Relaxed point defects in Zn2SiO5 (Imm2)

Each is one defect in a periodic cell, named by the atoms that it adds and removes. Nearby atoms may have rearranged, and its site needn't be the most stable one. Unless it was free, the lattice is the bulk crystal's, which may come from another functional.

Si in place of one O atom (O49Si11Zn20, charge -3, atomic moments summing to 0.6 μB), loosely relaxed in r2SCAN:
80
Lattice="-3.843 -5.5627 -7.6175 -3.843 5.5627 -7.6175 7.686 0 -10.1567" pbc="T T T"
O 0.082 0.049 -23.402
O 0.044 -1.628 -21.302
O -0.072 1.697 -21.306
O -2.675 0.003 -20.531
Zn 1.638 1.968 -20.38
Zn 1.786 -1.856 -20.331
O -3.859 -0.017 -19.648
O -1.32 -2.21 -18.468
O 1.314 -2.237 -18.489
O -1.317 2.223 -18.476
O 1.323 2.234 -18.501
O 0.057 0 -18.329
Zn 2.151 -3.833 -17.793
Si 0.006 -1.541 -17.803
Si 0.006 1.542 -17.819
Zn 2.11 3.846 -17.751
O 0.085 -1.743 -16.215
O 0.084 1.776 -16.235
O -2.18 0.011 -16.081
O 2.465 -3.37 -15.919
O 2.342 3.547 -15.819
O -5.064 -0.045 -15.46
O 2.675 0.074 -15.464
Si 3.847 -3.964 -15.306
Zn 1.76 -1.679 -15.263
Zn -1.819 -1.566 -15.273
Zn -1.779 1.578 -15.28
Si 3.8 4.065 -15.311
Zn 1.723 1.786 -15.234
O 3.914 0.164 -14.629
O -1.275 -2.246 -13.439
O 1.386 -2.169 -13.386
O -1.329 2.235 -13.416
O 0.007 0.014 -13.267
O 1.34 2.233 -13.342
Si 0.02 -1.537 -12.783
Si -0.017 1.556 -12.758
Zn -2.179 -3.785 -12.695
Zn 2.099 -3.837 -12.699
Zn -2.165 3.818 -12.661
Zn 2.174 3.87 -12.699
O -4.202 -1.528 -12.271
O -4.872 0.959 -11.278
O 0.043 -1.655 -11.161
Si -4.109 -0.409 -11.175
O -0.047 1.631 -11.135
O -2.694 3.132 -10.898
O -2.517 -3.332 -10.819
O -2.619 -0.166 -10.492
O 2.621 0.025 -10.363
O 4.992 0.016 -10.362
Si -3.882 4.011 -10.214
Si -3.773 -4.107 -10.142
Zn -1.619 -1.793 -10.104
Zn 1.727 -1.737 -10.125
Zn -1.803 1.59 -10.141
Zn 1.661 1.77 -10.149
O 3.81 0.054 -9.507
O -3.919 3.823 -8.612
O -3.817 -3.936 -8.539
O -1.301 -2.251 -8.253
O 1.383 -2.195 -8.258
O -0.002 -0.021 -8.287
O -1.374 2.164 -8.315
O 1.317 2.223 -8.291
Si 0.026 -1.537 -7.671
Si -0.019 1.514 -7.713
Zn -2.084 3.946 -7.652
Zn -1.996 -4.006 -7.54
O 0.003 -1.545 -6.051
O 0.016 1.5 -6.094
O -2.774 3.199 -5.916
O -2.597 -3.166 -5.792
O -2.622 0.203 -5.334
O 2.635 -0.003 -5.242
Zn -1.756 -1.558 -5.129
Zn -1.507 2.095 -5.027
O -1.512 -1.849 -3.206
O 0.332 -0.049 -3.058
O -1.388 1.913 -3.09

O in place of one Zn atom (O51Si10Zn19, charge -2), loosely relaxed in r2SCAN:
80
Lattice="-3.843 -5.5627 -7.6175 -3.843 5.5627 -7.6175 7.686 0 -10.1567" pbc="T T T"
O -0.093 0.005 -23.433
O 0.021 -1.647 -21.302
O -0.095 1.486 -21.205
O -2.648 -0.002 -20.508
Zn 1.667 1.784 -20.38
Zn 1.75 -1.734 -20.31
O -3.838 -0.017 -19.642
O 1.29 2.266 -18.451
O -1.293 -2.213 -18.432
O 1.357 -2.147 -18.428
O -1.377 2.264 -18.388
O -0.048 0.043 -18.311
Si 0.022 -1.498 -17.798
Si -0.027 1.587 -17.797
Zn 2.109 3.904 -17.774
Zn 2.193 -3.778 -17.708
O -5.082 0.303 -17.068
O -4.646 -0.666 -16.297
O 0.054 -1.603 -16.18
O -0.015 1.671 -16.175
O 2.519 3.32 -15.924
O 2.555 -3.295 -15.843
O 2.639 0.03 -15.395
O 5.002 0.051 -15.436
Si 3.837 4.043 -15.304
Si 3.878 -4.038 -15.23
Zn -1.632 -1.717 -15.17
Zn 1.741 -1.707 -15.159
O -2.459 0.008 -15.22
Zn 1.689 1.736 -15.206
Zn -1.748 1.791 -15.191
O -3.807 -0.124 -14.829
O 3.849 0.079 -14.558
O -1.271 -2.27 -13.336
O 1.36 -2.143 -13.271
O 1.35 2.224 -13.33
O -1.302 2.31 -13.344
O -0.044 0.029 -13.249
Si -0.013 -1.5 -12.675
Si -0.007 1.571 -12.72
Zn 2.183 3.865 -12.675
Zn -2.151 -3.846 -12.606
Zn 2.094 -3.827 -12.627
Zn -2.181 3.897 -12.628
O -0.073 -1.551 -11.063
O -0.014 1.643 -11.102
O -2.623 -3.257 -10.836
O -2.61 3.289 -10.82
O -2.717 0.003 -10.409
O -5.083 0.039 -10.342
O 2.615 0.007 -10.316
Si -3.886 -4.041 -10.167
O 4.979 0.057 -10.23
Si -3.893 4.082 -10.209
Zn 1.611 -1.687 -10.073
Zn -1.747 1.692 -10.133
Zn 1.695 1.744 -10.127
Zn -1.795 -1.766 -9.967
O -3.878 0.078 -9.52
O 3.782 -0.001 -9.416
O -3.982 -4.024 -8.599
O -3.874 3.994 -8.585
O 1.163 -2.281 -8.273
O -1.385 2.104 -8.255
O 1.291 2.359 -8.317
O 0.266 0.062 -8.18
O -1.528 -1.849 -8.124
Si 0.029 1.574 -7.665
Zn -2.152 3.848 -7.668
Si -0.088 -1.448 -7.623
O 0.001 -1.472 -5.997
O 0.026 1.673 -6.048
O -2.507 3.402 -5.801
O -2.416 -3.421 -5.463
O 2.67 0.014 -5.264
Zn -1.765 -1.718 -5.14
Zn -1.698 1.762 -5.109
O -1.379 2.198 -3.252
O -1.431 -2.098 -3.16
O 0.018 0.019 -3.216

O in place of one Zn atom (O51Si10Zn19, charge -4, atomic moments summing to 1.7 μB), loosely relaxed in r2SCAN:
80
Lattice="-3.843 -5.5627 -7.6175 -3.843 5.5627 -7.6175 7.686 0 -10.1567" pbc="T T T"
O -0.051 -0.038 -23.43
O -0.016 -1.63 -21.266
O -0.037 1.419 -21.204
O -2.669 -0.005 -20.501
Zn 1.71 -1.741 -20.298
Zn 1.696 1.71 -20.323
O -3.834 0.017 -19.617
O 1.331 -2.182 -18.458
O -1.354 2.232 -18.455
O 1.278 2.239 -18.477
O -1.293 -2.222 -18.45
O -0.007 0.015 -18.149
Zn 2.191 -3.748 -17.654
Si 0.018 -1.554 -17.723
Si -0.034 1.586 -17.742
Zn 2.052 3.85 -17.72
O -5.016 0.281 -16.689
O 0.078 -1.98 -16.182
O -0.044 2.013 -16.201
O 2.283 0.048 -15.862
O 2.45 3.352 -15.864
O 2.645 -3.301 -15.814
O -2.155 -0.023 -15.85
O -4.995 -0.127 -15.322
Zn -1.861 1.648 -15.259
Si 3.795 4.006 -15.269
Si 3.941 -4.084 -15.229
Zn -1.644 -1.605 -15.174
Zn 1.831 -1.613 -15.208
Zn 1.651 1.649 -15.232
O 4.058 -0.104 -14.414
O -1.268 -2.278 -13.327
O 1.376 -2.175 -13.315
O -1.371 2.22 -13.319
O 1.292 2.231 -13.343
O -0.018 -0.004 -13.177
Zn 2.129 -3.831 -12.678
Si 0.021 -1.549 -12.679
Si -0.033 1.547 -12.712
Zn 2.133 3.83 -12.659
Zn -2.169 -3.83 -12.627
Zn -2.138 3.84 -12.619
O -0.016 -1.632 -11.058
O -0.01 1.647 -11.085
O -2.671 -3.275 -10.841
O -5.194 3.349 -10.788
O -2.539 3.308 -10.757
O -2.645 -0.073 -10.353
O -5.021 -0.02 -10.372
O 2.613 0.004 -10.27
O 4.987 0.057 -10.195
Si -3.877 4.032 -10.169
Si -3.932 -4.047 -10.149
Zn -1.731 1.645 -10.11
Zn 1.704 1.767 -10.076
Zn 1.675 -1.761 -10.039
Zn -1.668 -1.926 -9.926
O -3.828 -0.04 -9.508
O 3.786 0.016 -9.38
O -0.445 -4.229 -9.269
O -3.98 -3.999 -8.579
O -3.914 3.932 -8.551
O 1.288 2.363 -8.276
O 1.257 -2.183 -8.195
O 0.198 0.105 -8.154
O -1.397 2.17 -8.248
O -1.482 -1.86 -8.068
Si -0.041 -1.418 -7.586
Si 0.009 1.624 -7.644
Zn -2.202 3.861 -7.589
O 0.052 -1.431 -5.96
O -0.004 1.716 -6.027
O -2.574 3.293 -5.738
O -2.322 -3.531 -5.456
O 2.65 0.007 -5.211
Zn -1.705 -1.825 -5.142
O -2.518 -0.073 -5.133
Zn -1.739 1.68 -5.075
O -1.42 2.17 -3.226
O 0.021 -0.011 -3.129

O in place of one Zn atom (O51Si10Zn19, charge -1, atomic moments summing to 0.9 μB), loosely relaxed in r2SCAN:
80
Lattice="-3.843 -5.5627 -7.6175 -3.843 5.5627 -7.6175 7.686 0 -10.1567" pbc="T T T"
O -0.092 -0.023 -23.449
O -0.024 -1.645 -21.284
O -0.094 1.487 -21.244
O -2.689 0.018 -20.476
Zn 1.645 1.79 -20.39
Zn 1.72 -1.71 -20.328
O -3.876 0.002 -19.628
O 1.347 -2.168 -18.455
O 1.27 2.283 -18.471
O -1.317 -2.191 -18.43
O -0.03 0.041 -18.362
O -1.396 2.248 -18.407
Si 0.023 -1.495 -17.83
Si -0.037 1.578 -17.829
Zn 2.044 3.922 -17.771
Zn 2.22 -3.777 -17.743
O -4.401 -0.102 -16.737
O 0.064 -1.562 -16.206
O -0.028 1.636 -16.201
O 2.563 -3.305 -15.876
O 2.481 3.322 -15.933
O -4.96 -0.158 -15.629
O 2.654 0.027 -15.418
Si 3.883 -4.056 -15.268
Si 3.792 4.027 -15.282
Zn -1.577 -1.747 -15.201
Zn 1.767 -1.712 -15.186
O -2.545 0.013 -15.181
Zn 1.684 1.718 -15.22
Zn -1.702 1.841 -15.201
O 3.858 0.059 -14.577
O -3.612 -0.072 -14.381
O -1.301 -2.238 -13.351
O 1.324 2.239 -13.353
O 1.34 -2.152 -13.314
O -0.052 0.035 -13.283
O -1.335 2.292 -13.345
Zn 2.101 -3.82 -12.662
Si -0.015 -1.493 -12.705
Si -0.018 1.57 -12.736
Zn -2.196 3.897 -12.651
Zn 2.132 3.88 -12.67
Zn -2.172 -3.828 -12.636
O -0.061 -1.538 -11.093
O -0.021 1.64 -11.12
O -5.157 -3.316 -10.866
O -2.524 -3.321 -10.806
O -2.584 3.322 -10.812
O -2.735 0.003 -10.448
O -5.097 0.052 -10.361
O 2.615 0.021 -10.333
O 4.972 0.084 -10.264
Si -3.852 -4.028 -10.17
Zn -1.763 1.674 -10.192
Zn 1.695 1.745 -10.156
Si -3.913 4.074 -10.246
Zn 1.63 -1.678 -10.111
Zn -1.778 -1.728 -10.023
O -3.891 0.071 -9.547
O 3.783 0.046 -9.438
O -3.921 -4.054 -8.598
O -3.934 3.987 -8.617
O 1.173 -2.267 -8.306
O -1.366 2.151 -8.317
O 1.273 2.391 -8.35
O -1.513 -1.877 -8.171
O 0.242 0.079 -8.212
Si -0.086 -1.44 -7.657
Si 0.03 1.59 -7.689
Zn -2.372 3.608 -7.612
O 0.007 1.699 -6.075
O -0.001 -1.459 -6.03
O -2.551 3.329 -5.738
O -2.403 -3.467 -5.526
O -2.671 0.021 -5.296
O 2.642 0.024 -5.267
Zn -1.766 -1.758 -5.204
Zn -1.679 1.701 -5.063
O -1.428 -2.115 -3.218
O 0.034 0.024 -3.209

O in place of one Zn atom (O51Si10Zn19, charge -3, atomic moments summing to 0.9 μB), loosely relaxed in r2SCAN:
80
Lattice="-3.843 -5.5627 -7.6175 -3.843 5.5627 -7.6175 7.686 0 -10.1567" pbc="T T T"
O -0.062 -0.031 -23.421
O -0.013 -1.649 -21.271
O -0.066 1.446 -21.197
O -2.671 -0.013 -20.481
Zn 1.691 1.727 -20.353
Zn 1.719 -1.765 -20.304
O -3.852 -0.019 -19.611
O 1.311 2.224 -18.47
O -1.266 -2.235 -18.415
O 1.36 -2.199 -18.442
O -1.326 2.244 -18.392
O 0.034 0.009 -18.24
Zn 2.093 3.852 -17.761
Zn 2.208 -3.807 -17.687
Si 0.046 -1.539 -17.741
Si 0.002 1.56 -17.749
O -5.03 0.306 -16.725
O 0.134 -1.79 -16.158
O 0.047 1.815 -16.167
O -2.177 -0.022 -15.935
O 2.512 3.313 -15.903
O 2.641 -3.307 -15.844
O -4.999 -0.073 -15.35
O 4.994 -0.024 -15.428
O 2.636 0.013 -15.332
Si 3.829 4.01 -15.274
Si 3.932 -4.078 -15.22
Zn -1.702 -1.572 -15.169
Zn -1.907 1.617 -15.25
Zn 1.669 1.73 -15.172
Zn 1.762 -1.753 -15.132
O 3.859 0.034 -14.522
O -1.279 -2.257 -13.339
O 1.365 -2.202 -13.256
O -1.354 2.211 -13.344
O 1.316 2.235 -13.302
O 0.022 -0.005 -13.188
Si 0.001 -1.544 -12.656
Si -0.029 1.545 -12.703
Zn 2.13 -3.863 -12.601
Zn -2.162 -3.835 -12.643
Zn -2.156 3.827 -12.65
Zn 2.159 3.854 -12.622
O -0.012 1.641 -11.079
O -0.044 -1.622 -11.039
O -2.714 -3.25 -10.882
O -2.579 3.269 -10.804
O -5.05 -0.019 -10.362
O -2.673 -0.071 -10.334
O 2.613 -0.008 -10.284
Si -3.942 -4.059 -10.181
O 4.988 0.03 -10.223
Si -3.881 4.034 -10.196
Zn -1.742 1.64 -10.11
Zn 1.701 1.753 -10.074
Zn 1.644 -1.751 -10.019
Zn -1.719 -1.933 -9.919
O -3.858 -0.023 -9.495
O 3.789 -0.007 -9.401
O -0.467 -4.207 -9.334
O -3.967 -4.013 -8.61
O -3.888 3.933 -8.578
O -1.365 2.195 -8.264
O 1.334 2.341 -8.257
O 1.261 -2.194 -8.168
O 0.195 0.097 -8.182
O -1.493 -1.865 -8.066
Si 0.027 1.615 -7.658
Si -0.052 -1.419 -7.592
Zn -2.167 3.888 -7.609
O 0.016 -1.402 -5.96
O -0.007 1.686 -6.038
O -2.531 3.326 -5.747
O -2.344 -3.493 -5.435
O 2.647 -0.004 -5.22
Zn -1.732 -1.773 -5.145
Zn -1.725 1.684 -5.105
O -1.406 -2.153 -3.165
O 0.031 -0.016 -3.171
O -1.467 2.117 -3.234

O in place of one Si atom (O51Si9Zn20, charge -2), loosely relaxed in r2SCAN:
80
Lattice="-3.843 -5.5627 -7.6175 -3.843 5.5627 -7.6175 7.686 0 -10.1567" pbc="T T T"
O 0.282 -0.03 -23.948
O 0.125 -1.711 -21.492
O -0.116 0.811 -20.751
O -2.757 0.048 -20.443
Zn 1.488 1.627 -20.364
Zn 1.701 -1.7 -20.338
O -3.942 -0.115 -19.657
O -1.257 -2.138 -18.502
O 1.395 -2.249 -18.442
O 1.307 2.321 -18.442
O -1.366 2.195 -18.327
O 0.146 0.016 -18.097
Si 0.084 -1.553 -17.787
Si 0.033 1.591 -17.765
Zn 2.148 3.948 -17.815
Zn 2.284 -3.854 -17.654
O 0.033 -1.755 -16.17
O 0.055 1.736 -16.135
O 2.529 3.524 -15.967
O 2.466 -3.164 -15.836
O -4.949 -0.046 -15.513
Si 3.969 4.175 -15.494
O -2.581 -0.061 -15.439
O 4.989 0.112 -15.362
O 2.636 0.166 -15.335
Zn -1.691 1.7 -15.261
O 3.788 -3.217 -15.25
Zn -1.679 -1.808 -15.231
Zn 1.777 1.954 -15.2
Zn 1.702 -1.534 -15.127
O -3.797 -0.079 -14.62
O 3.828 0.139 -14.488
O -1.312 2.198 -13.392
O -1.297 -2.208 -13.344
O 1.376 -2.168 -13.284
O 0.073 0.034 -13.262
O 1.368 2.358 -13.326
Si 0.057 1.596 -12.764
Zn 2.344 4.092 -12.8
Zn -2.122 -3.874 -12.736
Zn 2.215 -3.816 -12.705
Si 0.02 -1.5 -12.697
Zn -2.173 3.803 -12.748
O -0.016 -1.579 -11.08
O 0.026 1.639 -11.142
O -2.483 -3.484 -10.86
O -5.267 3.228 -10.91
O -2.585 3.215 -10.921
O -5.124 -3.342 -10.845
O -2.596 -0.136 -10.352
O 2.633 0.025 -10.357
O 5.002 0.094 -10.389
Si -3.844 -4.134 -10.251
O -4.963 -0.016 -10.31
Si -3.918 3.91 -10.31
Zn -1.716 1.613 -10.219
Zn 1.755 1.804 -10.231
Zn -1.707 -1.894 -10.057
Zn 1.707 -1.714 -10.099
O -3.787 -0.044 -9.476
O 3.834 0.043 -9.517
O -3.867 3.855 -8.702
O -3.855 -4.111 -8.646
O -1.302 2.189 -8.387
O 1.353 2.131 -8.32
O -1.362 -2.412 -8.23
O 1.309 -2.229 -8.24
O -0.097 -0.082 -8.209
Si -0.085 -1.629 -7.655
Si -0.012 1.469 -7.723
Zn -2.152 3.827 -7.728
Zn -2.452 -4.275 -7.242
O -2.952 -2.751 -6.115
O 0.008 1.58 -6.102
O -0.072 -1.642 -6.028
O -2.461 3.277 -5.906
O 2.581 -0.053 -5.347
Zn -1.788 -1.622 -5.075
Zn -1.686 1.783 -5.075
O -0.081 -0.101 -3.223

O in place of one Si atom (O51Si9Zn20, charge -4), loosely relaxed in r2SCAN:
80
Lattice="-3.843 -5.5627 -7.6175 -3.843 5.5627 -7.6175 7.686 0 -10.1567" pbc="T T T"
O 0.432 -0.215 -23.816
Zn 1.566 1.416 -21.583
O 0.021 0.829 -20.799
Zn 1.707 -1.696 -20.351
O -2.701 0.07 -20.418
O -3.878 -0.044 -19.596
O -1.234 -2.243 -18.505
O 1.411 -2.185 -18.464
O -1.281 2.278 -18.412
O -0.064 -0.013 -18.146
O 1.428 2.149 -18.147
Si 0.066 -1.562 -17.795
Zn 2.08 3.871 -17.801
Zn 2.19 -3.855 -17.713
Si 0.021 1.553 -17.75
O 0.1 -1.745 -16.181
O -0.122 1.633 -16.099
O 3.565 -2.666 -15.999
O 2.338 -3.619 -15.818
O 2.36 3.599 -15.849
O -4.991 -0.057 -15.485
O -2.613 -0.055 -15.459
O 4.976 -0.031 -15.442
O 2.603 0.162 -15.361
Si 3.888 4.014 -15.417
Zn 1.654 1.906 -15.278
Zn -1.596 -1.709 -15.222
Zn 1.921 -1.727 -15.245
Zn -1.843 1.726 -15.195
O -3.849 -0.243 -14.637
O 3.816 0.134 -14.557
O 3.921 3.748 -13.794
O -1.222 -2.245 -13.365
O 1.294 2.343 -13.352
O 1.446 -2.125 -13.325
O -1.383 2.235 -13.347
O 0.008 0.045 -13.219
O -5.31 1.943 -13.076
Zn 2.372 -3.77 -12.815
Zn 2.274 4.02 -12.776
Zn -2.117 -3.845 -12.675
Si 0.077 -1.508 -12.716
Si -0.011 1.611 -12.745
Zn -2.275 3.838 -12.675
O 0.018 -1.607 -11.097
O -0.013 1.694 -11.123
O -2.735 3.195 -10.894
O -5.111 -3.395 -10.782
O -2.466 -3.384 -10.798
O -4.875 -0.172 -10.683
O 4.949 0.035 -10.457
O -2.525 -0.049 -10.428
O 2.584 0.015 -10.323
Zn 1.704 1.779 -10.183
Si -4.024 3.963 -10.24
Si -3.783 -4.092 -10.144
Zn 1.7 -1.75 -10.075
Zn -1.747 1.722 -10.145
Zn -1.68 -1.787 -10.024
O -3.838 0.063 -9.727
O 3.82 0.057 -9.537
O -3.916 3.917 -8.628
O -3.798 -4.036 -8.531
O 0.007 0.095 -8.267
O -1.305 2.321 -8.338
O 1.364 2.277 -8.311
O 1.211 -2.185 -8.222
O -1.463 -2.088 -8.148
Si 0.005 1.625 -7.701
Si -0.108 -1.419 -7.62
Zn -2.27 3.909 -7.562
Zn -2.566 -4.166 -6.899
O 0.031 1.712 -6.079
O -0.038 -1.256 -6.017
O -2.704 2.951 -5.884
O 2.609 -0.034 -5.244
Zn -1.881 -1.803 -5.145
Zn -1.664 1.631 -5.012
O -1.593 -2.106 -3.165
O 0.055 -0.044 -3.118

O in place of one Si atom (O51Si9Zn20, charge -1, atomic moments summing to 0.9 μB), loosely relaxed in r2SCAN:
80
Lattice="-3.843 -5.5627 -7.6175 -3.843 5.5627 -7.6175 7.686 0 -10.1567" pbc="T T T"
O 0.206 0.055 -23.897
O 0.082 -1.483 -21.416
O 0.004 1.2 -21.095
O -2.659 -0.002 -20.485
Zn 1.706 -1.725 -20.324
Zn 1.673 1.68 -20.334
O -3.842 -0.077 -19.657
O -1.288 -2.206 -18.505
O 1.367 -2.26 -18.432
O -1.325 2.2 -18.431
O 1.348 2.267 -18.446
O 0.071 0.001 -18.34
Si 0.04 -1.547 -17.834
Si 0.034 1.549 -17.826
Zn 2.169 3.923 -17.793
Zn 2.264 -3.865 -17.642
O -0.03 -1.627 -16.209
O 0.038 1.618 -16.2
O 2.527 3.528 -15.923
O 2.466 -3.101 -15.835
O -4.984 -0.055 -15.472
O -2.623 -0.084 -15.433
O 4.995 0.129 -15.402
O 2.644 0.151 -15.401
Si 3.937 4.253 -15.45
Zn -1.695 1.645 -15.264
Zn 1.758 1.915 -15.268
O 3.737 -2.938 -15.187
Zn -1.734 -1.83 -15.236
Zn 1.61 -1.477 -15.131
O -3.821 -0.07 -14.593
O 3.825 0.137 -14.539
O -1.335 -2.249 -13.359
O -1.3 2.185 -13.41
O 1.366 2.24 -13.368
O 1.327 -2.204 -13.32
O 0.029 -0.023 -13.284
Si 0.038 1.529 -12.772
Zn 2.248 3.895 -12.792
Zn -2.129 -3.904 -12.704
Zn 2.184 -3.833 -12.743
Si -0.025 -1.55 -12.7
Zn -2.113 3.803 -12.728
O 0.023 1.593 -11.152
O -0.046 -1.62 -11.083
O -2.51 -3.44 -10.85
O -5.189 3.278 -10.908
O -2.513 3.253 -10.884
O -5.16 -3.359 -10.832
O 2.646 -0.023 -10.363
O 5.013 0.064 -10.354
O -2.612 -0.119 -10.295
O -4.971 -0.024 -10.292
Si -3.847 3.948 -10.278
Si -3.853 -4.107 -10.23
Zn -1.697 1.623 -10.182
Zn 1.743 1.732 -10.209
Zn 1.69 -1.745 -10.133
Zn -1.722 -1.884 -10.008
O 3.831 -0.003 -9.502
O -3.801 -0.036 -9.436
O -3.839 3.872 -8.668
O -3.868 -4.071 -8.624
O 1.304 -2.292 -8.282
O 1.347 2.085 -8.309
O -1.31 2.159 -8.331
O -1.373 -2.445 -8.179
O -0.09 -0.126 -8.205
Si -0.012 1.421 -7.699
Zn -2.137 3.8 -7.666
Si -0.064 -1.674 -7.649
Zn -2.468 -4.259 -7.227
O 0.007 1.526 -6.077
O -2.931 -2.748 -6.01
O -0.006 -1.665 -6.023
O -2.465 3.358 -5.807
O 2.669 -0.049 -5.313
Zn -1.703 -1.548 -5.065
Zn -1.686 1.801 -5.081
O -0.037 -0.073 -3.204

O in place of one Si atom (O51Si9Zn20, charge -3, atomic moments summing to 0.9 μB), loosely relaxed in r2SCAN:
80
Lattice="-3.843 -5.5627 -7.6175 -3.843 5.5627 -7.6175 7.686 0 -10.1567" pbc="T T T"
O 0.126 -0.07 -23.918
O 0.062 -1.596 -21.381
Zn 1.646 1.508 -21.423
O -0.145 1.127 -21.186
O -2.708 0.036 -20.386
Zn 1.707 -1.767 -20.324
O -3.903 -0.088 -19.579
O -1.246 -2.24 -18.483
O 1.412 -2.285 -18.435
O -1.374 2.162 -18.325
O 0.052 -0.038 -18.243
O 1.315 2.257 -18.246
Si 0.089 -1.591 -17.808
Zn 2.103 3.892 -17.751
Si 0.017 1.517 -17.743
Zn 2.313 -3.901 -17.623
O 4.09 -2.464 -16.468
O 0.09 -1.744 -16.18
O -0.069 1.521 -16.096
O 2.863 -2.98 -15.943
O 2.411 3.507 -15.831
O -5.006 -0.086 -15.482
O -2.633 -0.078 -15.464
O 5.022 0.048 -15.384
O 2.645 0.149 -15.369
Si 3.858 4.166 -15.408
Zn -1.64 -1.75 -15.232
Zn -1.813 1.685 -15.21
Zn 1.671 1.865 -15.23
Zn 1.786 -1.59 -15.126
O -3.852 -0.268 -14.639
O 3.861 0.129 -14.529
O -1.281 -2.252 -13.36
O -1.375 2.223 -13.361
O 1.373 -2.161 -13.297
O 1.301 2.291 -13.321
O -0.014 0.018 -13.224
O -5.299 1.844 -13.023
Zn 2.228 3.957 -12.755
Zn -2.14 -3.886 -12.691
Si 0.007 -1.525 -12.688
Si -0.028 1.579 -12.732
Zn -2.281 3.816 -12.675
Zn 2.268 -3.804 -12.646
O -0.023 -1.612 -11.071
O -0.038 1.656 -11.111
O -2.751 3.154 -10.903
O -5.124 -3.407 -10.793
O -2.483 -3.418 -10.828
O -4.99 -0.112 -10.508
O -2.621 -0.09 -10.386
O 2.615 -0.007 -10.326
O 4.986 0.083 -10.276
Si -4.033 3.939 -10.262
Si -3.798 -4.131 -10.177
Zn -1.787 1.666 -10.153
Zn 1.7 1.747 -10.195
Zn 1.689 -1.753 -10.075
Zn -1.74 -1.828 -10.009
O -3.885 0.069 -9.615
O 3.795 0.069 -9.447
O -3.79 -4.108 -8.572
O -3.932 3.875 -8.65
O -0.008 0.04 -8.278
O -1.35 2.25 -8.332
O 1.331 2.241 -8.33
O -1.415 -2.191 -8.161
O 1.264 -2.208 -8.214
Si -0.017 1.571 -7.715
Si -0.084 -1.477 -7.634
Zn -2.272 3.861 -7.627
Zn -2.463 -4.234 -6.952
O 0.015 1.668 -6.096
O -0.054 -1.328 -6.027
O -2.575 3.236 -5.795
Zn -1.887 -1.823 -5.2
O 2.614 -0.064 -5.247
Zn -1.674 1.731 -5.048
O -1.606 -2.121 -3.199
O 0.038 -0.08 -3.161
